Relaxed structures from a DFT study of F at the coincidence interface of Mo(110) with Ti-terminated TiN(111)

They can include metastable forms and reference structures, such as a clean host or a free molecule. Learned potentials proposed many of the starting structures, and made any amorphous part.

A periodic cell (FMo84N39Ti52), relaxed in r2SCAN with the first 40 atoms held:
176
Lattice="7.2762 2.5725 0 -1.819 12.8626 0 1.4082 1.3979 23.1221" pbc="T T T"
N 3.259 3.461 18.85
N 6.189 3.461 18.849
N 0.016 13.747 18.849
N 1.681 6.017 18.855
N 4.643 6.024 18.851
N 7.595 6.029 18.851
N 3.031 8.578 18.867
N 5.992 8.583 18.862
N 7.358 11.148 18.868
N 1.496 11.155 18.86
N 4.421 11.15 18.865
N 2.935 13.741 18.851
N 5.852 13.734 18.855
Ti 1.846 2.611 20.042
Ti 4.768 2.605 20.049
Ti 3.209 5.189 20.025
Ti 6.176 5.189 20.032
Ti 1.546 7.737 20.031
Ti 4.521 7.745 20.024
Ti 7.502 7.755 20.022
Ti 2.92 10.304 20.05
Ti 5.861 10.306 20.041
Ti -0.001 10.304 20.053
Ti 1.472 12.885 20.053
Ti 4.369 12.88 20.054
Ti 5.852 15.462 20.052
Mo 3.229 3.897 22.427
Mo 5.931 3.897 22.409
Mo 2.426 6.517 22.389
Mo 5.132 6.501 22.402
Mo 7.82 6.482 22.423
Mo 1.534 9.121 22.399
Mo 4.26 9.118 22.399
Mo 6.982 9.105 22.392
Mo 0.562 11.66 22.371
Mo 3.323 11.675 22.378
Mo 6.073 11.687 22.39
Mo -0.437 14.193 22.389
Mo 2.311 14.204 22.375
Mo 5.072 14.217 22.37
Mo 0.953 1.243 1.489
Mo 0.055 3.823 1.519
Mo 2.775 3.819 1.512
Mo 5.501 3.818 1.501
Mo 1.896 6.394 1.504
Mo 4.614 6.394 1.516
Mo 0.981 8.974 1.468
Mo 3.714 8.971 1.476
Mo 6.445 8.968 1.489
Mo 0.051 11.543 1.464
Mo 2.785 11.546 1.463
Mo 5.521 11.548 1.464
Mo 1.864 14.107 1.479
Mo 4.594 14.11 1.47
Mo 1.878 2.536 3.715
Mo 4.601 2.536 3.711
Mo 0.97 5.108 3.716
Mo 3.7 5.108 3.719
Mo 6.428 5.106 3.719
Mo 0.064 7.683 3.699
Mo 2.788 7.684 3.706
Mo 5.516 7.684 3.712
Mo -0.847 10.253 3.688
Mo 1.883 10.255 3.69
Mo 4.612 10.256 3.695
Mo 0.964 12.828 3.697
Mo 3.696 12.829 3.689
Mo 5.509 15.399 3.705
Mo 0.972 1.255 5.947
Mo 0.056 3.823 5.948
Mo 1.88 6.394 5.939
Mo 4.608 6.391 5.942
Mo 0.97 8.968 5.924
Mo 3.703 8.964 5.926
Mo 6.43 8.963 5.93
Mo 0.063 11.548 5.923
Mo 2.788 11.545 5.92
Mo 5.516 11.542 5.917
Mo 1.887 14.12 5.938
Mo 4.616 14.12 5.928
Mo 2.786 3.825 5.953
Mo 5.516 3.827 5.952
Mo 0.049 7.677 8.138
Mo 2.784 7.673 8.138
Mo 4.615 10.246 8.114
Mo -0.834 10.265 8.132
Mo 1.891 10.255 8.119
Mo 0.986 12.839 8.149
Mo 3.721 12.84 8.144
Mo 1.882 2.536 8.18
Mo 4.619 2.546 8.178
Mo 0.956 5.1 8.174
Mo 3.69 5.101 8.181
Mo 6.425 5.107 8.186
Mo 5.503 7.675 8.165
Mo 5.521 15.414 8.157
Mo 0.91 8.863 10.315
Mo 0.053 11.604 10.276
Mo 2.921 11.577 10.268
Mo 1.022 1.273 10.401
Mo 2.766 3.816 10.405
Mo 5.537 3.825 10.405
Mo 1.812 6.34 10.379
Mo 4.538 6.354 10.389
Mo 7.287 6.365 10.398
Mo 3.641 8.92 10.382
Mo 6.348 8.914 10.379
Mo 5.522 11.55 10.367
Mo 1.96 14.164 10.382
Mo 4.699 14.154 10.384
F 1.487 11.191 11.884
Ti 1.803 2.607 12.732
Ti 4.711 2.61 12.733
Ti 0.351 5.175 12.734
Ti 3.275 5.181 12.731
Ti 6.185 5.175 12.728
Ti 4.688 7.733 12.744
Ti 5.776 15.459 12.738
Ti 1.714 7.747 12.755
Ti -0.076 10.243 12.76
Ti 3.117 10.235 12.786
Ti 6.014 10.289 12.763
Ti 4.347 12.869 12.758
Ti 1.397 13.006 12.755
N 1.777 4.332 13.924
N 4.698 4.327 13.928
N 7.611 4.323 13.935
N 0.233 6.896 13.918
N 3.184 6.9 13.915
N 6.129 6.899 13.92
N 4.563 9.444 13.947
N 1.572 9.469 13.916
N 0.002 12.02 13.92
N 2.932 12.026 13.924
N 4.352 14.598 13.942
N 3.258 1.77 13.958
N 5.874 12.007 13.967
Ti 3.222 3.461 15.131
Ti 6.148 3.462 15.131
Ti 1.704 6.041 15.137
Ti 4.641 6.04 15.135
Ti 7.573 6.041 15.135
Ti 3.095 8.597 15.149
Ti 6.033 8.614 15.137
Ti 1.513 11.169 15.125
Ti 2.917 13.747 15.144
Ti 5.839 13.746 15.139
Ti -0.029 13.75 15.141
Ti 0.141 8.594 15.152
Ti 4.472 11.173 15.155
N 1.792 2.602 16.392
N 4.72 2.602 16.395
N 3.199 5.174 16.388
N 6.137 5.171 16.386
N 1.631 7.741 16.392
N 4.585 7.737 16.393
N 7.534 7.739 16.388
N 0.065 10.312 16.397
N 3.003 10.308 16.4
N 5.959 10.308 16.403
N 1.475 12.886 16.394
N 4.402 12.883 16.402
N 5.825 15.458 16.394
Ti 3.119 6.877 17.643
Ti 6.077 6.878 17.648
Ti 4.501 9.436 17.649
Ti 7.45 9.439 17.645
Ti 5.902 12.013 17.649
Ti 1.75 4.31 17.652
Ti 4.692 4.315 17.656
Ti 7.631 4.313 17.654
Ti 1.561 9.437 17.651
Ti 0.05 12.02 17.654
Ti 2.971 12.015 17.654
Ti 1.469 14.603 17.658
Ti 4.399 14.597 17.652

A periodic cell (FMo84N39Ti52), relaxed in r2SCAN with the first 40 atoms held:
176
Lattice="7.2762 2.5725 0 -1.819 12.8626 0 1.4082 1.3979 23.1221" pbc="T T T"
N 3.259 3.461 18.85
N 6.189 3.461 18.849
N 0.016 13.747 18.849
N 1.681 6.017 18.855
N 4.643 6.024 18.851
N 7.595 6.029 18.851
N 3.031 8.578 18.867
N 5.992 8.583 18.862
N 7.358 11.148 18.868
N 1.496 11.155 18.86
N 4.421 11.15 18.865
N 2.935 13.741 18.851
N 5.852 13.734 18.855
Ti 1.846 2.611 20.042
Ti 4.768 2.605 20.049
Ti 3.209 5.189 20.025
Ti 6.176 5.189 20.032
Ti 1.546 7.737 20.031
Ti 4.521 7.745 20.024
Ti 7.502 7.755 20.022
Ti 2.92 10.304 20.05
Ti 5.861 10.306 20.041
Ti -0.001 10.304 20.053
Ti 1.472 12.885 20.053
Ti 4.369 12.88 20.054
Ti 5.852 15.462 20.052
Mo 3.229 3.897 22.427
Mo 5.931 3.897 22.409
Mo 2.426 6.517 22.389
Mo 5.132 6.501 22.402
Mo 7.82 6.482 22.423
Mo 1.534 9.121 22.399
Mo 4.26 9.118 22.399
Mo 6.982 9.105 22.392
Mo 0.562 11.66 22.371
Mo 3.323 11.675 22.378
Mo 6.073 11.687 22.39
Mo -0.437 14.193 22.389
Mo 2.311 14.204 22.375
Mo 5.072 14.217 22.37
Mo 0.942 1.241 1.489
Mo 0.044 3.82 1.519
Mo 2.764 3.82 1.512
Mo 5.489 3.817 1.499
Mo 1.883 6.393 1.504
Mo 4.602 6.395 1.516
Mo 0.97 8.973 1.469
Mo 3.703 8.97 1.478
Mo 6.435 8.967 1.489
Mo 0.041 11.541 1.464
Mo 2.776 11.545 1.462
Mo 5.512 11.546 1.463
Mo 1.853 14.105 1.48
Mo 4.584 14.109 1.469
Mo 1.856 2.534 3.715
Mo 4.582 2.535 3.709
Mo 0.948 5.11 3.716
Mo 3.679 5.107 3.718
Mo 6.408 5.108 3.716
Mo 0.042 7.683 3.701
Mo 2.768 7.683 3.707
Mo 5.495 7.681 3.711
Mo -0.867 10.254 3.688
Mo 1.863 10.255 3.693
Mo 4.593 10.254 3.695
Mo 0.944 12.826 3.694
Mo 3.678 12.824 3.689
Mo 5.49 15.399 3.702
Mo 0.945 1.255 5.941
Mo 0.026 3.824 5.949
Mo 2.753 3.827 5.949
Mo 5.486 3.827 5.948
Mo 1.851 6.391 5.938
Mo 4.573 6.395 5.944
Mo 0.942 8.964 5.924
Mo 3.671 8.963 5.926
Mo 6.399 8.966 5.935
Mo 0.031 11.542 5.924
Mo 2.756 11.54 5.918
Mo 5.486 11.54 5.922
Mo 1.855 14.116 5.931
Mo 4.581 14.117 5.925
Mo 0.022 7.672 8.128
Mo 1.851 10.245 8.119
Mo 4.565 10.249 8.132
Mo -0.874 10.254 8.126
Mo 3.67 12.837 8.133
Mo 1.847 2.541 8.179
Mo 4.564 2.551 8.152
Mo 0.92 5.101 8.177
Mo 3.653 5.107 8.182
Mo 6.386 5.106 8.178
Mo 2.735 7.678 8.158
Mo 5.464 7.674 8.167
Mo 0.947 12.836 8.155
Mo 5.49 15.408 8.153
Mo 5.43 11.442 10.299
Mo 0.149 11.577 10.296
Mo 4.538 14.185 10.26
Mo 0.984 1.284 10.391
Mo 2.737 3.812 10.401
Mo 5.495 3.837 10.399
Mo 1.762 6.349 10.383
Mo 4.502 6.355 10.39
Mo 7.248 6.375 10.399
Mo 0.871 8.936 10.39
Mo 3.579 8.921 10.386
Mo 6.319 8.914 10.378
Mo 2.767 11.559 10.355
Mo 1.91 14.147 10.391
F 5.871 13.747 11.889
Ti 1.815 2.61 12.731
Ti 4.697 2.597 12.734
Ti 0.359 5.178 12.734
Ti 3.28 5.175 12.727
Ti 6.181 5.18 12.73
Ti 4.696 7.743 12.741
Ti 4.272 12.818 12.741
Ti 1.427 12.868 12.748
Ti 1.745 7.726 12.755
Ti 0.183 10.218 12.805
Ti 3.062 10.281 12.763
Ti 6.04 10.309 12.76
Ti 5.773 15.571 12.752
N 3.258 1.737 13.938
N 1.783 4.328 13.923
N 4.7 4.324 13.93
N 0.248 6.894 13.918
N 3.201 6.896 13.92
N 6.133 6.904 13.921
N 4.567 9.462 13.923
N 0.014 12.021 13.93
N 5.913 12.033 13.92
N 4.364 14.591 13.915
N 7.623 4.342 13.952
N 1.628 9.434 13.962
N 2.949 12.005 13.963
Ti 3.229 3.464 15.13
Ti 6.147 3.461 15.139
Ti 1.713 6.037 15.138
Ti 4.648 6.04 15.136
Ti 7.576 6.032 15.131
Ti 3.1 8.609 15.142
Ti 6.05 8.609 15.14
Ti 4.484 11.162 15.149
Ti -0.004 13.748 15.143
Ti 2.916 13.745 15.133
Ti 5.862 13.737 15.124
Ti 0.16 8.588 15.156
Ti 1.542 11.172 15.156
N 1.797 2.601 16.392
N 4.723 2.596 16.391
N 3.205 5.167 16.386
N 6.141 5.172 16.39
N 1.644 7.734 16.399
N 4.594 7.736 16.392
N 7.538 7.743 16.389
N 0.072 10.308 16.401
N 3.023 10.308 16.405
N 5.966 10.311 16.397
N 1.48 12.884 16.399
N 4.414 12.884 16.395
N 5.83 15.458 16.391
Ti 3.128 6.872 17.647
Ti 6.079 6.878 17.648
Ti 4.508 9.436 17.647
Ti 7.449 9.443 17.645
Ti 1.75 4.311 17.652
Ti 4.695 4.311 17.651
Ti 7.633 4.314 17.657
Ti 1.565 9.436 17.652
Ti 0.047 12.019 17.656
Ti 2.977 12.017 17.65
Ti 5.906 12.012 17.652
Ti 1.474 14.6 17.653
Ti 4.402 14.597 17.655

A periodic cell (FMo84N39Ti52), relaxed in r2SCAN with the first 40 atoms held:
176
Lattice="7.2762 2.5725 0 -1.819 12.8626 0 1.4082 1.3979 23.1221" pbc="T T T"
N 3.259 3.461 18.85
N 6.189 3.461 18.849
N 0.016 13.747 18.849
N 1.681 6.017 18.855
N 4.643 6.024 18.851
N 7.595 6.029 18.851
N 3.031 8.578 18.867
N 5.992 8.583 18.862
N 7.358 11.148 18.868
N 1.496 11.155 18.86
N 4.421 11.15 18.865
N 2.935 13.741 18.851
N 5.852 13.734 18.855
Ti 1.846 2.611 20.042
Ti 4.768 2.605 20.049
Ti 3.209 5.189 20.025
Ti 6.176 5.189 20.032
Ti 1.546 7.737 20.031
Ti 4.521 7.745 20.024
Ti 7.502 7.755 20.022
Ti 2.92 10.304 20.05
Ti 5.861 10.306 20.041
Ti -0.001 10.304 20.053
Ti 1.472 12.885 20.053
Ti 4.369 12.88 20.054
Ti 5.852 15.462 20.052
Mo 3.229 3.897 22.427
Mo 5.931 3.897 22.409
Mo 2.426 6.517 22.389
Mo 5.132 6.501 22.402
Mo 7.82 6.482 22.423
Mo 1.534 9.121 22.399
Mo 4.26 9.118 22.399
Mo 6.982 9.105 22.392
Mo 0.562 11.66 22.371
Mo 3.323 11.675 22.378
Mo 6.073 11.687 22.39
Mo -0.437 14.193 22.389
Mo 2.311 14.204 22.375
Mo 5.072 14.217 22.37
Mo 0.968 1.244 1.492
Mo 0.071 3.823 1.518
Mo 2.79 3.823 1.512
Mo 5.515 3.819 1.501
Mo 1.909 6.397 1.504
Mo 4.631 6.397 1.516
Mo 0.994 8.976 1.469
Mo 3.729 8.974 1.475
Mo 6.46 8.971 1.488
Mo 0.063 11.545 1.464
Mo 2.798 11.549 1.463
Mo 5.534 11.55 1.464
Mo 1.878 14.109 1.479
Mo 4.608 14.113 1.47
Mo 1.905 2.535 3.717
Mo 4.629 2.539 3.711
Mo 0.997 5.111 3.716
Mo 3.727 5.108 3.718
Mo 6.455 5.109 3.72
Mo 0.088 7.687 3.699
Mo 2.816 7.685 3.703
Mo 5.542 7.685 3.71
Mo -0.823 10.26 3.687
Mo 1.909 10.257 3.689
Mo 4.637 10.258 3.693
Mo 0.989 12.83 3.701
Mo 3.721 12.831 3.693
Mo 5.533 15.402 3.706
Mo 0.098 3.822 5.946
Mo 1.921 6.393 5.931
Mo 4.646 6.397 5.943
Mo 1.009 8.973 5.916
Mo 3.738 8.97 5.926
Mo 6.471 8.966 5.928
Mo 5.555 11.549 5.916
Mo 0.106 11.553 5.924
Mo 2.828 11.552 5.922
Mo 1.923 14.121 5.944
Mo 4.653 14.124 5.934
Mo 1.01 1.257 5.951
Mo 2.823 3.825 5.952
Mo 5.554 3.827 5.954
Mo 0.116 7.675 8.109
Mo 2.823 7.679 8.145
Mo 5.559 7.675 8.146
Mo -0.773 10.273 8.13
Mo 1.947 10.268 8.131
Mo 4.667 10.259 8.114
Mo 3.765 12.844 8.143
Mo 1.931 2.537 8.188
Mo 4.662 2.541 8.18
Mo 1.006 5.102 8.171
Mo 3.735 5.102 8.179
Mo 6.47 5.104 8.184
Mo 1.03 12.844 8.159
Mo 5.581 15.416 8.175
Mo 5.71 11.578 10.238
Mo 3.688 8.869 10.327
Mo 2.846 11.595 10.291
Mo 1.071 1.267 10.406
Mo 2.812 3.804 10.405
Mo 5.571 3.83 10.409
Mo 1.854 6.344 10.376
Mo 4.596 6.346 10.382
Mo 7.331 6.364 10.395
Mo 6.423 8.909 10.37
Mo 1.021 8.973 10.377
Mo 0.212 11.59 10.375
Mo 2.013 14.144 10.4
Mo 4.758 14.179 10.37
F 4.384 11.209 11.886
Ti 1.81 2.603 12.729
Ti 4.699 2.608 12.732
Ti 0.343 5.166 12.735
Ti 3.27 5.178 12.73
Ti 6.184 5.183 12.73
Ti 4.656 7.755 12.747
Ti 1.404 12.886 12.743
Ti 5.791 15.474 12.736
Ti 1.684 7.723 12.762
Ti 2.861 10.241 12.781
Ti 6.052 10.249 12.766
Ti 0 10.298 12.766
Ti 4.305 13.015 12.758
N 3.247 1.749 13.939
N 1.773 4.327 13.922
N 4.693 4.331 13.927
N 7.611 4.326 13.931
N 0.219 6.88 13.934
N 3.168 6.901 13.916
N 6.112 6.904 13.914
N 4.508 9.477 13.912
N -0.008 12.027 13.944
N 2.921 12.025 13.924
N 5.855 12.031 13.915
N 1.526 9.436 13.969
N 4.352 14.635 13.962
Ti 3.218 3.469 15.134
Ti 6.142 3.461 15.131
Ti 1.687 6.044 15.132
Ti 4.631 6.044 15.134
Ti 7.566 6.041 15.133
Ti 6.027 8.605 15.144
Ti 1.488 11.175 15.145
Ti 4.443 11.174 15.126
Ti 5.841 13.746 15.146
Ti -0.029 13.752 15.132
Ti 2.891 13.751 15.143
Ti 0.126 8.603 15.155
Ti 3.072 8.598 15.154
N 1.788 2.601 16.388
N 4.715 2.604 16.395
N 3.195 5.17 16.387
N 6.131 5.178 16.388
N 1.621 7.736 16.4
N 4.573 7.743 16.387
N 7.525 7.74 16.388
N 0.051 10.31 16.404
N 2.997 10.312 16.398
N 5.938 10.309 16.397
N 1.47 12.886 16.398
N 4.397 12.886 16.396
N 5.822 15.465 16.398
Ti 3.12 6.872 17.643
Ti 6.069 6.883 17.644
Ti 1.555 9.438 17.648
Ti 4.496 9.437 17.649
Ti 7.443 9.439 17.646
Ti 1.746 4.311 17.651
Ti 4.693 4.314 17.655
Ti 7.629 4.317 17.659
Ti 0.046 12.02 17.651
Ti 2.973 12.015 17.654
Ti 5.896 12.012 17.652
Ti 1.466 14.602 17.655
Ti 4.394 14.599 17.656

A periodic cell (FMo84N39Ti52), relaxed in r2SCAN with the first 40 atoms held:
176
Lattice="7.2762 2.5725 0 -1.819 12.8626 0 1.4082 1.3979 23.1221" pbc="T T T"
N 3.259 3.461 18.85
N 6.189 3.461 18.849
N 0.016 13.747 18.849
N 1.681 6.017 18.855
N 4.643 6.024 18.851
N 7.595 6.029 18.851
N 3.031 8.578 18.867
N 5.992 8.583 18.862
N 7.358 11.148 18.868
N 1.496 11.155 18.86
N 4.421 11.15 18.865
N 2.935 13.741 18.851
N 5.852 13.734 18.855
Ti 1.846 2.611 20.042
Ti 4.768 2.605 20.049
Ti 3.209 5.189 20.025
Ti 6.176 5.189 20.032
Ti 1.546 7.737 20.031
Ti 4.521 7.745 20.024
Ti 7.502 7.755 20.022
Ti 2.92 10.304 20.05
Ti 5.861 10.306 20.041
Ti -0.001 10.304 20.053
Ti 1.472 12.885 20.053
Ti 4.369 12.88 20.054
Ti 5.852 15.462 20.052
Mo 3.229 3.897 22.427
Mo 5.931 3.897 22.409
Mo 2.426 6.517 22.389
Mo 5.132 6.501 22.402
Mo 7.82 6.482 22.423
Mo 1.534 9.121 22.399
Mo 4.26 9.118 22.399
Mo 6.982 9.105 22.392
Mo 0.562 11.66 22.371
Mo 3.323 11.675 22.378
Mo 6.073 11.687 22.39
Mo -0.437 14.193 22.389
Mo 2.311 14.204 22.375
Mo 5.072 14.217 22.37
Mo 0.977 1.246 1.49
Mo 0.083 3.826 1.518
Mo 2.801 3.823 1.511
Mo 5.525 3.821 1.5
Mo 1.92 6.398 1.502
Mo 4.64 6.399 1.515
Mo 1.003 8.978 1.468
Mo 3.739 8.976 1.476
Mo 6.471 8.973 1.486
Mo 0.072 11.547 1.464
Mo 2.806 11.551 1.462
Mo 5.542 11.553 1.464
Mo 1.889 14.109 1.481
Mo 4.618 14.114 1.469
Mo 1.923 2.538 3.717
Mo 4.647 2.538 3.711
Mo 1.014 5.113 3.712
Mo 3.746 5.111 3.717
Mo 6.474 5.109 3.717
Mo 0.105 7.689 3.695
Mo 2.834 7.689 3.703
Mo 5.562 7.687 3.706
Mo -0.805 10.261 3.689
Mo 1.925 10.263 3.685
Mo 4.656 10.261 3.69
Mo 1.004 12.834 3.699
Mo 3.738 12.832 3.696
Mo 5.554 15.404 3.705
Mo 0.124 3.827 5.945
Mo 2.855 3.825 5.949
Mo 1.951 6.395 5.929
Mo 4.678 6.394 5.933
Mo 1.036 8.978 5.912
Mo 3.768 8.976 5.916
Mo 6.494 8.973 5.928
Mo 0.129 11.556 5.928
Mo 2.86 11.559 5.918
Mo 5.583 11.556 5.919
Mo 1.95 14.122 5.946
Mo 4.678 14.126 5.937
Mo 1.035 1.258 5.951
Mo 5.58 3.828 5.952
Mo 0.151 7.692 8.112
Mo 2.881 7.674 8.105
Mo -0.75 10.277 8.129
Mo 1.989 10.277 8.111
Mo 4.707 10.27 8.13
Mo 1.961 2.537 8.184
Mo 4.699 2.542 8.187
Mo 1.045 5.104 8.154
Mo 3.774 5.101 8.174
Mo 6.502 5.105 8.183
Mo 5.585 7.682 8.153
Mo 3.798 12.848 8.156
Mo 1.068 12.852 8.167
Mo 5.607 15.411 8.175
Mo 1.194 8.994 10.197
Mo 6.452 8.886 10.338
Mo 0.25 11.62 10.349
Mo 5.596 11.571 10.308
Mo 1.089 1.274 10.41
Mo 2.842 3.804 10.401
Mo 5.605 3.818 10.41
Mo 1.916 6.327 10.357
Mo 4.624 6.353 10.378
Mo 7.371 6.357 10.388
Mo 3.777 8.964 10.382
Mo 2.967 11.595 10.363
Mo 2.044 14.143 10.403
Mo 4.801 14.152 10.393
F 0.043 8.655 11.921
Ti 1.81 2.61 12.73
Ti 4.707 2.602 12.729
Ti 0.319 5.186 12.737
Ti 3.267 5.169 12.729
Ti 6.182 5.179 12.728
Ti 1.725 7.684 12.745
Ti 1.418 12.901 12.737
Ti 5.775 15.47 12.733
Ti 4.634 7.728 12.758
Ti 5.818 10.24 12.806
Ti 2.951 10.304 12.774
Ti -0.052 10.455 12.763
Ti 4.321 12.883 12.75
N 3.249 1.751 13.936
N 1.761 4.332 13.916
N 4.691 4.325 13.925
N 7.608 4.329 13.932
N 0.178 6.909 13.912
N 3.157 6.886 13.927
N 6.103 6.902 13.918
N 1.516 9.466 13.908
N 2.915 12.03 13.946
N 5.85 12.031 13.93
N 4.341 14.61 13.942
N 4.463 9.439 13.968
N -0.006 12.066 13.966
Ti 3.213 3.468 15.132
Ti 6.139 3.468 15.134
Ti 1.684 6.037 15.139
Ti 4.618 6.045 15.13
Ti 7.558 6.045 15.132
Ti 0.106 8.61 15.129
Ti 1.496 11.175 15.149
Ti -0.033 13.75 15.131
Ti 2.893 13.75 15.133
Ti 5.817 13.751 15.146
Ti 3.064 8.607 15.153
Ti 6.005 8.603 15.155
Ti 4.423 11.179 15.152
N 1.784 2.608 16.39
N 4.712 2.602 16.391
N 3.187 5.171 16.386
N 6.129 5.173 16.387
N 1.603 7.738 16.393
N 4.564 7.736 16.398
N 7.516 7.745 16.385
N 0.05 10.314 16.399
N 2.984 10.31 16.404
N 5.936 10.314 16.398
N 1.467 12.892 16.402
N 4.393 12.886 16.402
N 5.818 15.467 16.399
Ti 1.741 4.315 17.648
Ti 3.114 6.873 17.643
Ti 6.07 6.878 17.644
Ti 4.491 9.438 17.647
Ti 7.44 9.44 17.648
Ti 4.689 4.314 17.654
Ti 7.63 4.316 17.658
Ti 1.551 9.437 17.651
Ti 0.042 12.023 17.655
Ti 2.969 12.016 17.651
Ti 5.9 12.012 17.653
Ti 1.465 14.606 17.66
Ti 4.392 14.599 17.655

A periodic cell (FMo84N39Ti52), relaxed in r2SCAN with the first 40 atoms held:
176
Lattice="7.2762 2.5725 0 -1.819 12.8626 0 1.4082 1.3979 23.1221" pbc="T T T"
N 3.259 3.461 18.85
N 6.189 3.461 18.849
N 0.016 13.747 18.849
N 1.681 6.017 18.855
N 4.643 6.024 18.851
N 7.595 6.029 18.851
N 3.031 8.578 18.867
N 5.992 8.583 18.862
N 7.358 11.148 18.868
N 1.496 11.155 18.86
N 4.421 11.15 18.865
N 2.935 13.741 18.851
N 5.852 13.734 18.855
Ti 1.846 2.611 20.042
Ti 4.768 2.605 20.049
Ti 3.209 5.189 20.025
Ti 6.176 5.189 20.032
Ti 1.546 7.737 20.031
Ti 4.521 7.745 20.024
Ti 7.502 7.755 20.022
Ti 2.92 10.304 20.05
Ti 5.861 10.306 20.041
Ti -0.001 10.304 20.053
Ti 1.472 12.885 20.053
Ti 4.369 12.88 20.054
Ti 5.852 15.462 20.052
Mo 3.229 3.897 22.427
Mo 5.931 3.897 22.409
Mo 2.426 6.517 22.389
Mo 5.132 6.501 22.402
Mo 7.82 6.482 22.423
Mo 1.534 9.121 22.399
Mo 4.26 9.118 22.399
Mo 6.982 9.105 22.392
Mo 0.562 11.66 22.371
Mo 3.323 11.675 22.378
Mo 6.073 11.687 22.39
Mo -0.437 14.193 22.389
Mo 2.311 14.204 22.375
Mo 5.072 14.217 22.37
Mo 0.932 1.241 1.489
Mo 0.033 3.822 1.518
Mo 2.752 3.819 1.511
Mo 5.478 3.816 1.499
Mo 1.871 6.395 1.503
Mo 4.592 6.393 1.516
Mo 0.96 8.973 1.469
Mo 3.694 8.97 1.476
Mo 6.423 8.967 1.488
Mo 0.032 11.541 1.463
Mo 2.766 11.544 1.46
Mo 5.501 11.546 1.463
Mo 1.843 14.105 1.478
Mo 4.575 14.108 1.469
Mo 1.837 2.536 3.713
Mo 4.563 2.536 3.706
Mo 0.928 5.111 3.714
Mo 3.659 5.111 3.715
Mo 6.386 5.107 3.717
Mo 0.022 7.684 3.701
Mo 2.748 7.683 3.705
Mo 5.474 7.685 3.711
Mo -0.886 10.255 3.69
Mo 1.846 10.254 3.691
Mo 4.572 10.256 3.695
Mo 0.927 12.825 3.692
Mo 3.659 12.827 3.688
Mo 5.47 15.399 3.698
Mo 0.913 1.254 5.934
Mo -0.008 3.83 5.943
Mo 2.725 3.829 5.946
Mo 5.461 3.829 5.942
Mo 1.816 6.397 5.939
Mo 4.544 6.398 5.944
Mo 0.913 8.965 5.922
Mo 3.643 8.967 5.93
Mo 6.371 8.966 5.933
Mo -0.002 11.539 5.92
Mo 2.728 11.541 5.921
Mo 5.458 11.539 5.922
Mo 1.824 14.117 5.926
Mo 4.551 14.115 5.928
Mo 1.789 2.554 8.145
Mo -0.029 7.684 8.148
Mo 4.54 10.247 8.119
Mo 1.807 10.252 8.127
Mo 0.898 12.839 8.133
Mo 3.637 12.829 8.132
Mo 6.366 12.819 8.125
Mo 4.538 2.545 8.153
Mo 0.881 5.111 8.175
Mo 3.615 5.108 8.174
Mo 6.351 5.112 8.177
Mo 2.697 7.68 8.158
Mo 5.428 7.678 8.17
Mo 5.452 15.408 8.163
Mo 1.745 14.194 10.245
Mo 2.683 11.458 10.282
Mo 4.656 14.149 10.317
Mo 0.935 1.28 10.393
Mo 2.691 3.831 10.394
Mo 5.463 3.841 10.395
Mo 1.724 6.351 10.383
Mo 4.462 6.367 10.39
Mo 7.215 6.375 10.393
Mo 0.813 8.935 10.39
Mo 3.552 8.923 10.381
Mo 6.267 8.924 10.382
Mo 5.385 11.529 10.389
Mo 0.017 11.568 10.351
F 2.975 13.733 11.906
Ti 1.8 2.599 12.731
Ti 0.366 5.174 12.729
Ti 3.276 5.181 12.731
Ti 6.192 5.184 12.729
Ti 1.754 7.74 12.749
Ti 4.706 7.747 12.741
Ti 1.352 12.818 12.729
Ti 5.791 15.441 12.739
Ti 4.696 2.706 12.75
Ti 0.107 10.274 12.762
Ti 3.085 10.298 12.761
Ti 6.07 10.288 12.766
Ti 4.53 12.777 12.818
N 3.269 1.728 13.912
N 1.785 4.326 13.925
N 4.71 4.343 13.946
N 7.622 4.311 13.934
N 0.266 6.893 13.922
N 3.205 6.903 13.918
N 6.14 6.901 13.92
N 1.621 9.456 13.93
N 4.582 9.459 13.924
N 2.981 12.024 13.924
N 4.373 14.591 13.934
N 0.025 12.002 13.959
N 5.968 11.997 13.977
Ti 3.226 3.462 15.139
Ti 6.17 3.46 15.141
Ti 1.72 6.039 15.138
Ti 4.651 6.031 15.132
Ti 7.583 6.037 15.13
Ti 0.164 8.602 15.147
Ti 3.116 8.604 15.142
Ti 6.058 8.606 15.142
Ti 1.551 11.158 15.146
Ti -0.005 13.745 15.129
Ti 2.935 13.735 15.124
Ti 4.498 11.153 15.159
Ti 5.889 13.745 15.156
N 1.799 2.595 16.387
N 4.727 2.596 16.387
N 3.208 5.169 16.39
N 6.145 5.171 16.39
N 1.652 7.733 16.396
N 4.596 7.74 16.392
N 7.543 7.737 16.387
N 0.089 10.308 16.407
N 3.026 10.309 16.4
N 5.979 10.304 16.405
N 1.489 12.884 16.393
N 4.42 12.88 16.402
N 5.834 15.457 16.396
Ti 1.752 4.308 17.646
Ti 3.13 6.872 17.647
Ti 6.079 6.878 17.648
Ti 1.572 9.436 17.649
Ti 4.507 9.439 17.648
Ti 7.457 9.438 17.649
Ti 4.697 4.312 17.654
Ti 7.638 4.311 17.651
Ti 0.053 12.021 17.652
Ti 2.979 12.016 17.654
Ti 5.91 12.011 17.655
Ti 1.475 14.601 17.656
Ti 4.4 14.597 17.658
